Relaxed structures from a DFT study of S substituting for Al at the metastable form of the coincidence interface of Al-terminated θ-CuAl2(001) with Ta-terminated WC-type TaN(0001)

They can include metastable forms and reference structures, such as a clean host or a free molecule. Learned potentials proposed many of the starting structures, and made any amorphous part.

A slab (Al62Cu31N45Ta60), relaxed in r2SCAN with the first 48 atoms held:
198
Lattice="6.0007 6.0007 0 -12.0015 6.0007 0 0 0 35.87" pbc="T T F"
N 1.967 2.003 13.746
N -9.244 5.205 13.701
N -1.64 5.608 13.749
N 5.959 5.995 13.748
N -4.458 6.418 13.737
N -7.236 7.208 13.728
N -5.248 9.198 13.729
N -0.849 2.811 13.8
N -3.647 3.6 13.75
N 3.955 4.006 13.758
N -6.449 4.395 13.77
N 1.171 4.793 13.791
N 3.167 6.791 13.792
N 0.359 7.603 13.777
N -2.434 8.411 13.771
Ta -2.058 4.021 15.233
Ta -4.83 4.807 15.187
Ta -7.667 5.622 15.172
Ta -0.032 5.969 15.22
Ta -10.415 6.375 15.155
Ta -2.847 6.792 15.186
Ta 1.994 7.993 15.224
Ta -8.406 8.381 15.191
Ta -3.663 9.628 15.174
Ta -6.42 10.367 15.196
Ta -1.217 1.165 15.271
Ta 0.796 3.179 15.269
Ta 2.786 5.175 15.32
Ta -5.641 7.603 15.251
Ta -0.816 8.777 15.311
Cu -6.507 4.689 17.241
Cu -2.725 8.471 17.238
Cu -9.609 7.434 17.337
Cu -5.468 11.582 17.341
Cu -2.266 2.542 17.418
Cu -0.575 4.23 17.422
Al -4.4 3.554 17.631
Al -8.997 4.958 17.6
Al -4.42 6.395 17.588
Al -1.588 6.365 17.612
Al 1.157 6.792 17.597
Al -7.696 9.639 17.56
Al -7.13 7.01 17.697
Al -5.054 9.099 17.7
Al 0.059 1.906 17.804
Al 1.781 4.058 17.799
Al 3.898 6.176 17.794
Al -0.806 8.773 18.719
Ta -1.244 1.205 6.514
Ta 0.756 3.206 6.514
Ta -2.042 4.003 6.514
Ta -4.841 4.802 6.507
Ta 2.757 5.206 6.515
Ta -7.642 5.603 6.5
Ta -0.041 6.003 6.515
Ta -10.445 6.406 6.503
Ta -2.84 6.802 6.507
Ta -5.642 7.604 6.5
Ta 1.959 8.003 6.515
Ta -8.445 8.406 6.504
Ta -0.84 8.802 6.508
Ta -3.642 9.604 6.5
Ta -6.445 10.406 6.504
N 1.955 2.007 7.98
N -0.843 2.805 7.99
N -3.642 3.602 7.987
N 3.955 4.007 7.981
N -6.442 4.402 7.979
N 1.157 4.805 7.99
N -9.245 5.205 7.973
N -1.641 5.603 7.987
N 5.955 6.007 7.98
N -4.442 6.403 7.978
N 3.157 6.805 7.991
N -7.245 7.206 7.973
N 0.358 7.604 7.988
N -2.441 8.404 7.979
N -5.245 9.206 7.974
Ta -1.239 1.199 9.416
Ta 0.762 3.2 9.416
Ta -2.037 3.998 9.415
Ta -4.837 4.797 9.406
Ta 2.762 5.2 9.417
Ta -7.637 5.598 9.396
Ta -0.036 5.998 9.416
Ta -10.44 6.4 9.399
Ta -2.836 6.798 9.406
Ta -5.637 7.599 9.397
Ta 1.964 7.998 9.416
Ta -8.439 8.401 9.401
Ta -0.836 8.798 9.41
Ta -3.637 9.599 9.396
Ta -6.439 10.401 9.402
N -9.241 5.201 10.847
N 1.957 2.006 10.859
N -0.841 2.802 10.879
N -3.64 3.599 10.87
N 3.957 4.005 10.863
N -6.441 4.398 10.861
N 1.161 4.802 10.88
N -1.638 5.602 10.87
N 5.956 6.005 10.86
N -4.441 6.402 10.858
N 3.16 6.801 10.881
N -7.24 7.203 10.851
N 0.36 7.602 10.876
N -2.436 8.402 10.862
N -5.242 9.202 10.851
Ta -1.239 1.201 12.338
Ta 0.761 3.2 12.337
Ta -2.037 3.998 12.325
Ta -4.84 4.798 12.311
Ta 2.763 5.2 12.34
Ta -7.637 5.597 12.295
Ta -0.035 6 12.329
Ta -10.441 6.402 12.294
Ta -2.837 6.801 12.311
Ta -5.639 7.6 12.303
Ta 1.962 7.996 12.33
Ta -8.439 8.402 12.305
Ta -0.837 8.799 12.333
Ta -3.636 9.598 12.295
Ta -6.441 10.401 12.306
Cu -8.822 8.346 19.317
Cu -6.392 10.788 19.312
Cu -3.438 1.902 19.369
Cu -5.905 5.171 19.437
Cu 0.045 5.401 19.353
Cu -3.217 7.864 19.43
Al -1.907 3.857 19.837
Al -10.273 6.233 19.884
Al -1.165 1.072 20.391
Al 0.885 3.113 20.384
Al -8.313 4.278 20.574
Al -7.085 7.108 20.619
Al -5.149 9.063 20.605
Al 3.747 4.219 20.722
Al -3.848 5.79 20.723
Al -5.18 3.064 20.771
Al 1.881 6.05 20.773
Al -1.122 7.126 20.756
Cu -9.189 8.035 21.649
Cu -0.227 5.029 21.711
Cu -6.078 11.159 21.659
Cu -3.12 2.129 21.761
Cu -6.157 5.108 21.795
Cu -3.164 8.118 21.779
Al 0.812 1.161 22.872
Al 1.845 4.124 22.915
Al 3.855 6.095 22.939
Al -5.207 7.14 22.93
Al -7.081 9.062 22.881
Al -4.101 10.198 22.943
Al -1.111 3.021 22.961
Al -2.245 6.037 23.022
Al -8.215 6.067 22.969
Al -1.135 9.095 22.977
Al -4.123 4.139 23.076
Al 0.773 7.153 23.053
Cu -0.193 5.109 24.127
Cu -9.178 8.13 24.088
Cu -6.13 11.153 24.113
Cu -3.168 2.055 24.2
Cu -6.171 5.128 24.212
Cu -3.197 8.123 24.151
Al 3.793 4.187 25.051
Al -7.142 7.206 25.247
Al 0.774 3.091 25.308
Al -2.283 4.127 25.296
Al -8.248 4.216 25.335
Al -10.13 6.144 25.276
Al -1.162 7.194 25.317
Al -5.211 9.12 25.261
Al -1.127 1.156 25.415
Al -5.245 3.065 25.397
Al -4.137 6.095 25.37
Al 1.843 6.003 25.501
Cu -0.346 5.138 26.546
Cu -3.211 8.163 26.523
Cu -6.121 11.127 26.648
Cu -3.267 2.056 26.698
Cu -6.196 5.179 26.667
Cu -9.119 8.383 26.68
Al -8.311 6.177 27.521
Al -6.7 8.708 27.463
Al 0.917 1.26 27.598
Al -4.089 4.214 27.582
Al 3.65 4.731 27.592
Al 0.421 7.268 27.635
Al -2.258 6.163 27.722
Al -1.283 9.272 27.735
Al -4.066 10.219 27.677
Al -1.364 3.268 27.76
Cu -1.413 0.881 27.98
Al 1.234 4.035 27.972
Al -4.919 6.867 27.959
Al 2.432 6.555 29.02
Al -3.129 8.239 29.3

A slab (Al61Cu31N45STa60), relaxed in r2SCAN with the first 48 atoms held:
198
Lattice="6.0007 6.0007 0 -12.0015 6.0007 0 0 0 35.87" pbc="T T F"
N 1.967 2.003 13.746
N -9.244 5.205 13.701
N -1.64 5.608 13.749
N 5.959 5.995 13.748
N -4.458 6.418 13.737
N -7.236 7.208 13.728
N -5.248 9.198 13.729
N -0.849 2.811 13.8
N -3.647 3.6 13.75
N 3.955 4.006 13.758
N -6.449 4.395 13.77
N 1.171 4.793 13.791
N 3.167 6.791 13.792
N 0.359 7.603 13.777
N -2.434 8.411 13.771
Ta -2.058 4.021 15.233
Ta -4.83 4.807 15.187
Ta -7.667 5.622 15.172
Ta -0.032 5.969 15.22
Ta -10.415 6.375 15.155
Ta -2.847 6.792 15.186
Ta 1.994 7.993 15.224
Ta -8.406 8.381 15.191
Ta -3.663 9.628 15.174
Ta -6.42 10.367 15.196
Ta -1.217 1.165 15.271
Ta 0.796 3.179 15.269
Ta 2.786 5.175 15.32
Ta -5.641 7.603 15.251
Ta -0.816 8.777 15.311
Cu -6.507 4.689 17.241
Cu -2.725 8.471 17.238
Cu -9.609 7.434 17.337
Cu -5.468 11.582 17.341
Cu -2.266 2.542 17.418
Cu -0.575 4.23 17.422
Al -4.4 3.554 17.631
Al -8.997 4.958 17.6
Al -4.42 6.395 17.588
Al -1.588 6.365 17.612
Al 1.157 6.792 17.597
Al -7.696 9.639 17.56
Al -7.13 7.01 17.697
Al -5.054 9.099 17.7
Al 0.059 1.906 17.804
Al 1.781 4.058 17.799
Al 3.898 6.176 17.794
Al -0.806 8.773 18.719
Ta -1.244 1.205 6.514
Ta 0.756 3.206 6.514
Ta -2.041 4.003 6.514
Ta -4.84 4.802 6.507
Ta 2.757 5.206 6.514
Ta -7.642 5.603 6.5
Ta -0.041 6.003 6.515
Ta -10.445 6.406 6.503
Ta -2.84 6.802 6.507
Ta -5.642 7.604 6.5
Ta 1.959 8.003 6.515
Ta -8.445 8.406 6.504
Ta -0.84 8.802 6.508
Ta -3.642 9.604 6.5
Ta -6.445 10.406 6.504
N 1.955 2.007 7.98
N -0.843 2.804 7.99
N -3.642 3.603 7.987
N 3.955 4.007 7.981
N -6.442 4.402 7.979
N 1.157 4.805 7.99
N -9.245 5.205 7.973
N -1.641 5.603 7.987
N 5.955 6.007 7.98
N -4.442 6.403 7.978
N 3.157 6.805 7.99
N -7.245 7.206 7.973
N 0.359 7.604 7.988
N -2.441 8.404 7.979
N -5.245 9.206 7.974
Ta -1.239 1.199 9.416
Ta 0.762 3.2 9.416
Ta -2.037 3.998 9.415
Ta -4.837 4.797 9.405
Ta 2.762 5.2 9.417
Ta -7.637 5.598 9.396
Ta -0.036 5.998 9.416
Ta -10.44 6.4 9.399
Ta -2.836 6.798 9.405
Ta -5.637 7.599 9.397
Ta 1.964 7.998 9.416
Ta -8.439 8.401 9.401
Ta -0.835 8.798 9.409
Ta -3.637 9.599 9.396
Ta -6.439 10.401 9.402
N -9.241 5.202 10.846
N 1.957 2.006 10.859
N -0.841 2.802 10.879
N -3.64 3.599 10.87
N 3.957 4.005 10.863
N -6.44 4.398 10.861
N 1.161 4.802 10.88
N -1.638 5.601 10.87
N 5.956 6.005 10.86
N -4.441 6.402 10.858
N 3.16 6.801 10.881
N -7.24 7.203 10.851
N 0.36 7.602 10.875
N -2.436 8.402 10.861
N -5.242 9.202 10.851
Ta -1.239 1.201 12.337
Ta 0.761 3.2 12.336
Ta -2.037 3.999 12.325
Ta -4.84 4.798 12.311
Ta 2.763 5.2 12.34
Ta -7.637 5.597 12.295
Ta -0.035 6 12.329
Ta -10.441 6.402 12.293
Ta -2.836 6.801 12.311
Ta -5.638 7.6 12.303
Ta 1.962 7.997 12.33
Ta -8.439 8.402 12.305
Ta -0.837 8.799 12.333
Ta -3.636 9.598 12.295
Ta -6.44 10.401 12.306
Cu -8.827 8.344 19.314
Cu -6.388 10.78 19.319
Cu -3.441 1.906 19.363
Cu -5.895 5.168 19.433
Cu 0.052 5.397 19.356
Cu -3.214 7.853 19.426
Al -1.904 3.856 19.831
Al -10.271 6.224 19.883
Al -1.171 1.066 20.387
Al 0.883 3.111 20.38
Al -8.305 4.265 20.581
Al -7.088 7.099 20.608
Al -5.153 9.035 20.603
Al 3.737 4.212 20.716
Al -3.841 5.792 20.729
Al -1.118 7.123 20.748
Al -5.175 3.061 20.769
Al 1.892 6.055 20.773
Cu -9.191 8.024 21.644
Cu -0.218 5.041 21.717
Cu -6.077 11.144 21.656
Cu -3.108 2.132 21.754
Cu -6.129 5.111 21.795
Cu -3.156 8.101 21.773
Al 0.819 1.147 22.859
Al -1.093 3.024 22.945
Al 1.863 4.102 22.915
Al -8.213 6.031 22.922
Al -5.186 7.14 22.934
Al -7.109 9.055 22.88
Al -4.085 10.164 22.934
Al -2.226 6.043 23.042
Al 3.829 6.075 22.954
Al -1.112 9.09 22.952
Al -4.102 4.142 23.069
Al 0.802 7.164 23.051
Cu -0.159 5.1 24.122
Cu -9.158 8.094 24.082
Cu -6.125 11.112 24.052
Cu -3.135 2.091 24.205
Cu -6.14 5.111 24.232
Cu -3.175 8.117 24.158
Al -7.109 7.191 25.11
Al 3.813 4.138 25.188
Al -1.077 1.166 25.317
Al 0.847 3.061 25.269
Al -2.215 4.149 25.325
Al -8.224 4.18 25.252
Al -10.112 6.11 25.264
Al -1.064 7.21 25.283
Al -5.194 9.071 25.288
Al -5.163 3.058 25.383
Al 1.901 6.031 25.436
Al -4.091 6.114 25.38
Cu -6.102 11.094 26.435
Cu -0.151 5.058 26.561
Cu -3.09 8.197 26.594
Cu -9.07 8.149 26.656
Cu -3.177 2.024 26.755
Cu -6.115 5.344 26.78
Al -8.452 5.755 27.395
Al -1.017 9.144 27.503
Al -1.009 2.965 27.561
Al -3.987 4.201 27.569
Al -2.037 6.113 27.578
Al -6.774 7.876 27.611
Al 0.585 7.171 27.747
Cu 4.611 6.616 27.803
Al -10.984 6.959 27.785
Al 1.511 3.817 27.861
Al 4.15 4.221 27.906
Al -4.675 9.647 27.859
Al -4.48 6.806 28.046
Al 2.564 6.137 28.9
S -9.809 5.311 29.191

A slab (Al62Cu31N45Ta60), relaxed in r2SCAN with the first 48 atoms held:
198
Lattice="6.0007 6.0007 0 -12.0015 6.0007 0 0 0 35.87" pbc="T T F"
N 1.967 2.003 13.746
N -9.244 5.205 13.701
N -1.64 5.608 13.749
N 5.959 5.995 13.748
N -4.458 6.418 13.737
N -7.236 7.208 13.728
N -5.248 9.198 13.729
N -0.849 2.811 13.8
N -3.647 3.6 13.75
N 3.955 4.006 13.758
N -6.449 4.395 13.77
N 1.171 4.793 13.791
N 3.167 6.791 13.792
N 0.359 7.603 13.777
N -2.434 8.411 13.771
Ta -2.058 4.021 15.233
Ta -4.83 4.807 15.187
Ta -7.667 5.622 15.172
Ta -0.032 5.969 15.22
Ta -10.415 6.375 15.155
Ta -2.847 6.792 15.186
Ta 1.994 7.993 15.224
Ta -8.406 8.381 15.191
Ta -3.663 9.628 15.174
Ta -6.42 10.367 15.196
Ta -1.217 1.165 15.271
Ta 0.796 3.179 15.269
Ta 2.786 5.175 15.32
Ta -5.641 7.603 15.251
Ta -0.816 8.777 15.311
Cu -6.507 4.689 17.241
Cu -2.725 8.471 17.238
Cu -9.609 7.434 17.337
Cu -5.468 11.582 17.341
Cu -2.266 2.542 17.418
Cu -0.575 4.23 17.422
Al -4.4 3.554 17.631
Al -8.997 4.958 17.6
Al -4.42 6.395 17.588
Al -1.588 6.365 17.612
Al 1.157 6.792 17.597
Al -7.696 9.639 17.56
Al -7.13 7.01 17.697
Al -5.054 9.099 17.7
Al 0.059 1.906 17.804
Al 1.781 4.058 17.799
Al 3.898 6.176 17.794
Al -0.806 8.773 18.719
Ta -1.244 1.205 6.514
Ta 0.756 3.206 6.514
Ta -2.041 4.003 6.514
Ta -4.84 4.802 6.507
Ta 2.757 5.206 6.514
Ta -7.642 5.603 6.5
Ta -0.041 6.003 6.515
Ta -10.445 6.406 6.503
Ta -2.84 6.802 6.507
Ta -5.642 7.604 6.5
Ta 1.959 8.003 6.515
Ta -8.445 8.406 6.504
Ta -0.84 8.802 6.508
Ta -3.642 9.604 6.5
Ta -6.445 10.406 6.504
N 1.955 2.007 7.98
N -0.843 2.805 7.99
N -3.642 3.603 7.987
N 3.955 4.007 7.981
N -6.442 4.402 7.979
N 1.157 4.805 7.99
N -9.245 5.205 7.973
N -1.641 5.603 7.987
N 5.955 6.007 7.98
N -4.442 6.403 7.978
N 3.157 6.805 7.99
N -7.245 7.206 7.973
N 0.358 7.604 7.988
N -2.441 8.404 7.979
N -5.245 9.206 7.974
Ta -1.239 1.199 9.416
Ta 0.762 3.2 9.416
Ta -2.037 3.998 9.415
Ta -4.837 4.797 9.405
Ta 2.762 5.2 9.417
Ta -7.637 5.598 9.396
Ta -0.036 5.998 9.416
Ta -10.44 6.4 9.399
Ta -2.836 6.798 9.405
Ta -5.637 7.599 9.397
Ta 1.964 7.998 9.416
Ta -8.439 8.401 9.401
Ta -0.836 8.798 9.409
Ta -3.637 9.599 9.396
Ta -6.439 10.401 9.402
N -9.241 5.201 10.846
N 1.957 2.006 10.859
N -0.841 2.802 10.879
N -3.64 3.599 10.87
N 3.957 4.005 10.863
N -6.44 4.398 10.861
N 1.161 4.802 10.88
N -1.638 5.602 10.87
N 5.956 6.005 10.86
N -4.441 6.402 10.858
N 3.16 6.801 10.881
N -7.24 7.203 10.851
N 0.36 7.602 10.875
N -2.436 8.402 10.861
N -5.242 9.202 10.851
Ta -1.239 1.201 12.338
Ta 0.761 3.2 12.337
Ta -2.037 3.999 12.325
Ta -4.84 4.798 12.311
Ta 2.762 5.2 12.34
Ta -7.637 5.597 12.295
Ta -0.035 6 12.329
Ta -10.441 6.402 12.294
Ta -2.836 6.801 12.311
Ta -5.639 7.6 12.303
Ta 1.962 7.997 12.33
Ta -8.439 8.402 12.305
Ta -0.837 8.799 12.333
Ta -3.636 9.598 12.295
Ta -6.441 10.401 12.306
Cu -8.84 8.348 19.324
Cu -6.39 10.786 19.321
Cu -3.431 1.893 19.366
Cu -5.892 5.173 19.423
Cu 0.052 5.392 19.367
Cu -3.211 7.857 19.418
Al -1.907 3.853 19.834
Al -10.277 6.237 19.885
Al -1.174 1.07 20.392
Al 0.882 3.108 20.389
Al -8.327 4.28 20.568
Al -7.096 7.11 20.609
Al -5.16 9.037 20.597
Al 3.744 4.213 20.726
Al -3.845 5.799 20.719
Al -5.163 3.059 20.757
Al 1.894 6.053 20.79
Al -1.111 7.123 20.753
Cu -0.213 5.024 21.733
Cu -9.196 8.037 21.672
Cu -6.071 11.159 21.664
Cu -3.104 2.139 21.769
Cu -6.155 5.104 21.757
Cu -3.161 8.112 21.756
Al 0.817 1.162 22.894
Al 1.858 4.123 22.943
Al 3.842 6.109 22.947
Al -5.2 7.14 22.899
Al -7.094 9.033 22.875
Al -1.136 9.077 22.937
Al -4.088 10.179 22.937
Al -1.11 3.026 23.002
Al -2.241 6.044 23.018
Al -8.215 6.066 22.962
Al -4.108 4.134 23.056
Al 0.796 7.158 23.055
Cu -6.174 5.113 24.132
Cu -0.186 5.119 24.143
Cu -9.184 8.102 24.135
Cu -3.199 8.124 24.142
Cu -6.123 11.142 24.075
Cu -3.173 2.08 24.252
Al 3.79 4.177 25.016
Al -8.257 4.21 25.275
Al -2.27 4.16 25.326
Al -10.128 6.136 25.327
Al -4.155 6.089 25.296
Al -7.142 7.184 25.287
Al -1.16 7.207 25.294
Al -5.242 9.073 25.276
Al -1.142 1.185 25.435
Al -5.261 3.046 25.37
Al 0.787 3.099 25.367
Al 1.846 6.021 25.504
Cu -6.173 11.124 26.481
Cu -6.2 5.133 26.552
Cu -0.296 5.154 26.578
Cu -3.24 8.178 26.566
Cu -9.128 8.32 26.737
Cu -3.28 2.038 26.805
Al 3.578 4.711 27.501
Al -8.243 6.102 27.537
Al -4.134 4.23 27.56
Al -2.308 6.13 27.562
Al 0.898 1.177 27.697
Al -1.272 3.197 27.68
Al -4.98 6.882 27.748
Al 0.358 7.351 27.658
Al -6.743 8.744 27.671
Al -1.36 9.294 27.663
Al -4.109 10.229 27.66
Cu -1.466 0.832 28.097
Al 1.219 3.968 28.092
Al 2.318 6.399 29.033
Al -6.22 11 29.124

A slab (Al61Cu31N45STa60), relaxed in r2SCAN with the first 48 atoms held:
198
Lattice="6.0007 6.0007 0 -12.0015 6.0007 0 0 0 35.87" pbc="T T F"
N 1.967 2.003 13.746
N -9.244 5.205 13.701
N -1.64 5.608 13.749
N 5.959 5.995 13.748
N -4.458 6.418 13.737
N -7.236 7.208 13.728
N -5.248 9.198 13.729
N -0.849 2.811 13.8
N -3.647 3.6 13.75
N 3.955 4.006 13.758
N -6.449 4.395 13.77
N 1.171 4.793 13.791
N 3.167 6.791 13.792
N 0.359 7.603 13.777
N -2.434 8.411 13.771
Ta -2.058 4.021 15.233
Ta -4.83 4.807 15.187
Ta -7.667 5.622 15.172
Ta -0.032 5.969 15.22
Ta -10.415 6.375 15.155
Ta -2.847 6.792 15.186
Ta 1.994 7.993 15.224
Ta -8.406 8.381 15.191
Ta -3.663 9.628 15.174
Ta -6.42 10.367 15.196
Ta -1.217 1.165 15.271
Ta 0.796 3.179 15.269
Ta 2.786 5.175 15.32
Ta -5.641 7.603 15.251
Ta -0.816 8.777 15.311
Cu -6.507 4.689 17.241
Cu -2.725 8.471 17.238
Cu -9.609 7.434 17.337
Cu -5.468 11.582 17.341
Cu -2.266 2.542 17.418
Cu -0.575 4.23 17.422
Al -4.4 3.554 17.631
Al -8.997 4.958 17.6
Al -4.42 6.395 17.588
Al -1.588 6.365 17.612
Al 1.157 6.792 17.597
Al -7.696 9.639 17.56
Al -7.13 7.01 17.697
Al -5.054 9.099 17.7
Al 0.059 1.906 17.804
Al 1.781 4.058 17.799
Al 3.898 6.176 17.794
Al -0.806 8.773 18.719
Ta -1.244 1.205 6.514
Ta 0.756 3.206 6.514
Ta -2.042 4.003 6.514
Ta -4.841 4.802 6.507
Ta 2.757 5.206 6.514
Ta -7.642 5.603 6.5
Ta -0.041 6.003 6.515
Ta -10.445 6.406 6.503
Ta -2.84 6.802 6.507
Ta -5.642 7.604 6.5
Ta 1.959 8.003 6.515
Ta -8.445 8.406 6.504
Ta -0.84 8.802 6.508
Ta -3.642 9.604 6.5
Ta -6.445 10.406 6.504
N 1.955 2.007 7.98
N -0.843 2.804 7.99
N -3.642 3.602 7.987
N 3.955 4.007 7.981
N -6.442 4.402 7.979
N 1.157 4.805 7.99
N -9.245 5.205 7.973
N -1.641 5.603 7.987
N 5.955 6.007 7.98
N -4.442 6.403 7.978
N 3.157 6.805 7.991
N -7.245 7.206 7.973
N 0.358 7.604 7.988
N -2.441 8.404 7.979
N -5.245 9.206 7.974
Ta -1.239 1.199 9.416
Ta 0.762 3.2 9.416
Ta -2.037 3.998 9.415
Ta -4.837 4.797 9.406
Ta 2.762 5.2 9.417
Ta -7.637 5.598 9.396
Ta -0.036 5.998 9.416
Ta -10.44 6.4 9.399
Ta -2.836 6.798 9.405
Ta -5.637 7.599 9.397
Ta 1.964 7.998 9.416
Ta -8.439 8.401 9.401
Ta -0.836 8.798 9.41
Ta -3.637 9.599 9.396
Ta -6.439 10.401 9.402
N -9.241 5.201 10.846
N 1.957 2.007 10.859
N -0.841 2.802 10.879
N -3.64 3.599 10.87
N 3.957 4.005 10.863
N -6.441 4.397 10.861
N 1.161 4.802 10.88
N -1.638 5.601 10.87
N 5.955 6.005 10.86
N -4.441 6.402 10.858
N 3.16 6.801 10.881
N -7.241 7.203 10.851
N 0.36 7.602 10.876
N -2.437 8.402 10.861
N -5.242 9.202 10.851
Ta -1.239 1.201 12.338
Ta 0.761 3.2 12.336
Ta -2.038 3.999 12.325
Ta -4.84 4.797 12.311
Ta 2.763 5.199 12.34
Ta -7.637 5.597 12.295
Ta -0.035 6 12.329
Ta -10.441 6.402 12.293
Ta -2.836 6.801 12.311
Ta -5.639 7.6 12.303
Ta 1.962 7.996 12.33
Ta -8.439 8.402 12.305
Ta -0.837 8.799 12.333
Ta -3.636 9.598 12.295
Ta -6.441 10.4 12.306
Cu -3.447 1.912 19.346
Cu 0.044 5.41 19.346
Cu -8.825 8.35 19.326
Cu -6.389 10.787 19.324
Cu -5.913 5.191 19.433
Cu -3.234 7.909 19.444
Al -1.919 3.879 19.823
Al -10.279 6.242 19.877
Al -1.162 1.074 20.378
Al 0.882 3.124 20.373
Al -8.316 4.284 20.585
Al -7.088 7.115 20.623
Al -5.156 9.066 20.641
Al 3.758 4.209 20.739
Al -3.852 5.823 20.713
Al 1.907 6.058 20.747
Al -1.129 7.141 20.745
Al -5.176 3.094 20.751
Cu -3.096 2.176 21.704
Cu -0.203 5.067 21.702
Cu -9.194 8.026 21.657
Cu -6.074 11.155 21.681
Cu -6.153 5.126 21.792
Cu -3.158 8.121 21.804
Al 0.797 1.149 22.885
Al -1.088 3.062 22.912
Al 1.861 4.147 22.894
Al 3.852 6.115 22.911
Al -7.077 9.075 22.948
Al -4.081 4.183 23.047
Al -8.199 6.052 23
Al -2.202 6.079 23.044
Al -5.186 7.149 22.965
Al 0.795 7.191 22.992
Al -1.127 9.104 22.981
Al -4.113 10.178 23.011
Cu -9.169 8.12 24.039
Cu -3.127 2.127 24.138
Cu -0.156 5.12 24.121
Cu -6.136 5.133 24.193
Cu -3.167 8.141 24.19
Cu -6.159 11.123 24.152
Al 0.765 3.054 25.246
Al 3.745 4.195 25.181
Al -1.117 1.138 25.276
Al -5.161 3.095 25.347
Al -2.173 4.152 25.313
Al -10.141 6.093 25.283
Al 1.882 6.108 25.266
Al -7.075 7.196 25.319
Al -1.077 7.22 25.329
Al -8.187 4.204 25.351
Al -4.084 6.096 25.354
Al -5.199 9.137 25.405
Cu -9.136 8.131 26.442
Cu -6.115 5.162 26.637
Cu -0.138 5.175 26.577
Cu -3.161 8.159 26.581
Cu -3.056 2.103 26.712
Cu -6.119 11.192 26.749
Al 3.353 5.62 27.507
Al 0.736 7.316 27.5
Al -7.158 9.136 27.486
Al -4.032 4.255 27.574
Al -3.899 10.26 27.73
Cu -0.907 1.34 27.753
Al 1.483 3.703 27.774
Al -7.98 6.277 27.769
Al -2.067 6.267 27.807
Al -1.099 9.199 27.752
Al -1.425 3.639 27.94
Al -10.595 6.858 27.908
Al -4.94 6.981 27.898
S -6.727 7.707 29.21
Al -3.004 8.271 29.31
